Relaxed surfaces of SrY4Si3O13 (P-6)

Miller indices refer to the conventional cell with roughly a = 9.4 Å, c = 6.9 Å. A slab's termination, or an adsorbate's site, needn't be the most stable one. Unless it was free, the lattice is the bulk crystal's, which may come from another functional.

A (0001) slab (52 O, 12 Si, 4 Sr and 16 Y atoms), relaxed in r2SCAN with the first 34 atoms held:
84
Lattice="9.3699 0 0 -4.6849 8.1146 0 0 0 29.193" pbc="T T F"
O 0 0 12.867
Si 5.821 0.254 12.867
O 4.374 1.031 12.867
Y -1.059 1.95 12.867
Si 1.995 2.947 12.867
O 6.289 3.273 12.867
O 0.622 3.758 12.867
O 3.391 3.811 12.867
Si 6.24 4.914 12.867
O -1.741 5.696 12.867
Y 3.526 6.223 12.867
O 1.119 6.774 12.867
Y -2.467 8.056 12.867
O 6.612 0.829 14.175
O 2.097 1.974 14.175
O 5.347 5.312 14.175
Y 4.685 2.705 14.597
Sr 0 5.41 14.596
O -0.771 2.68 15.039
O 2.75 6.107 15.039
O -1.979 7.442 15.039
O 0 0 16.314
Y 7.177 0.03 16.314
O 3.73 1.457 16.314
Y 1.123 1.884 16.314
O 6.243 2.502 16.314
Si -1.647 3.193 16.314
O 1.42 4.172 16.314
O 4.081 4.155 16.314
O -1.782 4.799 16.314
Si 2.744 5.092 16.314
Y 5.755 6.201 16.314
O 0.362 7.259 16.314
Si -1.096 7.945 16.314
Sr 0 5.41 7.769
O -0.567 2.811 8.151
O 2.534 6.218 8.151
O -1.967 7.2 8.151
O 0 0 9.428
O 3.431 1.455 9.36
O 6.394 2.244 9.36
Si -1.603 3.12 9.359
O 1.519 4.154 9.41
O 4.23 4.416 9.36
O -1.847 4.722 9.41
Si 2.784 5.167 9.359
O 0.328 7.353 9.41
Si -1.182 7.943 9.359
Y 1.075 1.907 9.524
Y -3.57 6.23 9.524
Y 2.496 8.092 9.524
O -0.747 2.699 10.717
Y 4.685 2.705 10.737
O 2.721 6.118 10.717
O -1.974 7.412 10.717
Sr 0 5.41 11.124
O 6.694 0.778 11.607
O 2.012 1.929 11.607
O 5.349 5.408 11.607
O -0.768 2.701 17.605
O 2.73 6.099 17.605
O -1.962 7.43 17.605
Y 4.685 2.705 17.899
Sr 0 5.41 18.286
O 6.802 0.693 18.526
O 1.884 1.877 18.526
O 5.369 5.544 18.526
O 4.421 0.949 19.523
O 6.338 3.355 19.523
O 3.296 3.811 19.523
Y -1.042 1.941 19.651
Y 3.525 6.242 19.651
Y -2.483 8.047 19.651
Si 5.897 0.276 19.831
Si 1.976 2.87 19.831
Si 6.182 4.969 19.831
O 0 0 19.969
O 0.543 3.544 20.052
O -1.888 5.872 20.052
O 1.344 6.813 20.052
O 6.413 1.222 21.079
O 2.537 1.949 21.079
Y 4.685 2.705 21.124
O 5.105 4.943 21.079

A (0001) slab (52 O, 12 Si, 4 Sr and 16 Y atoms), relaxed in r2SCAN with the first 34 atoms held:
84
Lattice="9.3699 0 0 -4.6849 8.1146 0 0 0 28.7497" pbc="T T F"
O 0 0 12.423
Si 5.821 0.254 12.423
O 4.374 1.031 12.423
Y -1.059 1.95 12.423
Si 1.995 2.947 12.423
O 6.289 3.273 12.423
O 0.622 3.758 12.423
O 3.391 3.811 12.423
Si 6.24 4.914 12.423
O -1.741 5.696 12.423
Y 3.526 6.223 12.423
O 1.119 6.774 12.423
Y -2.467 8.056 12.423
O 6.612 0.829 13.731
O 2.097 1.974 13.731
O 5.347 5.312 13.731
Y 4.685 2.705 14.154
Sr 0 5.41 14.152
O -0.771 2.68 14.596
O 2.75 6.107 14.596
O -1.979 7.442 14.596
O 0 0 15.871
Y 7.177 0.03 15.871
O 3.73 1.457 15.871
Y 1.123 1.884 15.871
O 6.243 2.502 15.871
Si -1.647 3.193 15.871
O 1.42 4.172 15.871
O 4.081 4.155 15.871
O -1.782 4.799 15.871
Si 2.744 5.092 15.871
Y 5.755 6.201 15.871
O 0.362 7.259 15.871
Si -1.096 7.945 15.871
O -0.756 2.244 7.877
O 3.119 6.337 7.877
O -2.363 7.647 7.877
O 1.626 4.115 8.895
O -1.934 4.649 8.895
O 0.309 7.465 8.895
Y 7.159 0.031 9.039
Y 1.132 1.899 9.039
Si -1.665 3.063 8.953
Si 2.865 5.141 8.953
Y 5.764 6.184 9.039
Si -1.2 8.025 8.953
O 3.444 1.532 9.056
O 6.321 2.217 9.056
O 4.289 4.366 9.056
O 0 0 9.485
O -0.754 2.805 10.328
O 2.633 6.059 10.328
O -1.879 7.365 10.328
Y 4.685 2.705 10.372
Sr 0 5.41 10.428
O 6.74 0.765 11.208
O 1.977 1.895 11.208
O 5.337 5.455 11.208
O -0.789 2.729 17.197
O 2.716 6.067 17.197
O -1.927 7.433 17.197
Y 4.685 2.705 17.429
Sr 0 5.41 17.622
O 6.861 0.545 18.17
O 1.727 1.9 18.17
O 5.467 5.669 18.17
O 4.414 0.944 19.068
O 6.346 3.351 19.068
O 3.295 3.82 19.068
Y -1.035 1.903 19.195
Y 3.555 6.267 19.195
Y -2.52 8.06 19.195
Si 5.863 0.261 19.434
Si 1.979 2.906 19.434
Si 6.212 4.948 19.434
O 0 0 19.589
O 0.572 3.67 19.742
O -1.793 5.784 19.742
O 1.221 6.776 19.742
O 6.405 1.208 20.652
O 2.529 1.964 20.652
Y 4.685 2.705 20.74
O 5.121 4.942 20.652
Sr 0 5.41 21.357

A (10-12) slab (104 O, 24 Si, 8 Sr and 32 Y atoms), relaxed in r2SCAN with the first 74 atoms held:
168
Lattice="9.3699 0 0 0 17.6333 0 0 0 29.4413" pbc="T T F"
Si 6.68 15.574 11.943
O 6.243 6.348 12.116
O 0.662 0.628 12.222
O 2.706 2.927 12.184
Y 3.626 14.656 12.333
Y 1.123 5.779 12.358
O 3.73 5.386 12.525
Sr 4.685 0.883 12.571
Sr 0 9.696 12.561
O 7.435 1.699 12.706
O 9.059 13.811 12.692
O 5.347 9.77 12.987
Si 1.136 13.095 12.996
O 0 4.045 13.095
Y 7.177 4.073 13.083
Y 6.903 12.808 13.118
O 4.685 12.861 13.095
Si 3.589 3.888 13.161
O 8.599 7.01 13.221
O 5.047 3.257 13.43
O 6.782 15.19 13.527
Y 4.685 7.206 13.617
O 1.119 11.628 13.619
Y 0 16.028 13.63
Y 1.07 2.283 13.843
Y 3.526 11.12 13.835
O 7.629 10.636 14.041
O 1.927 14.135 13.975
O 3.914 16.177 14.046
Si 7.428 1.263 14.277
O 2.097 6.699 14.292
Si 6.24 9.916 14.347
O 2.903 0.993 14.392
O 2.706 3.925 14.532
O 6.105 0.416 14.637
O 8.766 0.401 14.643
O 6.612 5.644 14.74
O 0.622 8.852 14.799
O 3.391 8.9 14.778
O 6.289 8.405 14.988
Si 3.038 17.148 15.02
O 7.435 2.696 15.054
Si 1.995 8.105 15.116
O 1.558 16.513 15.29
O 5.347 10.793 15.395
O 7.391 13.092 15.357
Y 8.311 7.188 15.506
Y 5.807 15.944 15.532
Sr 4.685 2.227 15.735
Sr 0 11.048 15.744
O 8.415 15.551 15.698
O 4.374 6.342 15.865
O 2.75 11.863 15.879
O 0.662 2.302 16.16
Si 5.821 5.627 16.169
Y 2.218 5.34 16.291
O 0 5.393 16.268
Si 8.274 14.053 16.335
Y 2.492 14.237 16.256
O 4.685 14.21 16.268
O 3.914 17.175 16.394
O 0.362 13.422 16.603
O 2.097 7.722 16.7
O 5.804 4.16 16.792
Y 4.685 8.559 16.803
Y 0 17.371 16.791
Y 8.211 3.652 17.008
Y 5.755 12.448 17.017
O 6.612 6.667 17.148
O 2.944 3.167 17.214
O 8.599 8.709 17.22
Si 1.555 2.447 17.52
Si 2.744 11.428 17.45
O 6.782 16.864 17.466
O 3.556 15.548 7.73
O 1.601 3.906 8.259
O 3.866 12.807 8.271
O 6.883 3.498 8.425
O 0.629 6.229 8.465
O 3.45 6.08 8.577
Si 3.21 14.283 8.612
Si 1.999 5.415 8.753
O 1.667 13.905 8.987
O 7.036 10.779 9.108
Y 8.695 4.359 9.221
Sr 0.277 8.436 9.202
Sr 4.576 16.993 9.248
O 2.628 9.375 9.532
Y 5.711 12.918 9.509
O 8.208 13.099 9.502
O 4.386 3.364 9.64
Si 5.98 2.973 9.661
O 6.154 1.355 9.948
Y 2.53 11.612 9.893
O 0.488 17.027 9.883
Y 2.238 2.721 10.004
O 0.308 10.854 9.977
Si 8.217 11.537 9.955
O 0.034 2.55 10.128
O 4.031 14.566 10.073
O 2.104 5.035 10.427
Y 4.475 5.573 10.41
Y 0.231 14.639 10.367
O 4.629 11.451 10.51
O 2.854 0.479 10.619
Y 8.227 0.897 10.759
Y 5.866 9.756 10.802
O 6.533 3.906 10.905
O 8.601 5.864 10.93
O 7.681 8.362 11.043
Si 2.755 8.769 11.035
Si 1.499 17.361 11.11
O 6.521 14.13 11.239
O 4.168 7.933 11.263
O 1.451 7.84 11.352
O 7.544 11.373 11.47
O 1.929 13.132 11.57
O 8.095 16.29 11.607
O 5.395 16.466 11.572
Si 7.739 6.925 11.811
O 1.698 15.921 11.878
O 2.641 10.074 12.016
O 7.547 11.139 17.663
O 7.388 14.05 17.715
O 4.098 10.544 17.76
O 8.063 1.423 17.926
O 1.434 10.613 17.883
O 1.601 0.918 18.106
O 2.189 15.654 18.114
O 2.758 12.848 18.221
O 5.285 1.304 18.324
Si 7.813 9.668 18.286
Si 6.728 0.577 18.414
O 2.834 5.664 18.505
O 0.705 3.328 18.584
Y 1.099 8.469 18.611
O 6.337 8.966 18.648
Y 3.594 17.36 18.599
O 9.121 16.26 18.839
O 7.402 4.292 19.011
Sr 4.834 3.779 19.102
O 9.351 6.73 19.119
O 3.448 8.27 19.222
Sr 9.21 12.431 19.205
O 5.23 12.401 19.284
Y 7.196 6.554 19.385
Y 6.969 15.456 19.402
O 4.795 15.747 19.405
Si 1.194 15.8 19.442
O 8.801 9.747 19.556
Si 3.479 6.64 19.677
O 5.044 6.259 19.84
Y 4.902 10.102 19.822
O 7.197 0.103 19.91
Y 9.299 1.058 19.896
Y 3.557 14.046 19.906
Y 0.816 5.111 20.132
O 1.283 14.386 20.202
O 1.754 17.106 20.249
O 7.314 13.51 20.527
Si 7.533 3.866 20.685
Si 5.97 12.639 20.811
O 8.848 2.886 20.895
O 2.443 6.366 20.888
O 6.109 3.323 21.053
O 8.101 5.356 21.121
O 6.09 11.083 21.252
O 4.791 13.466 21.539
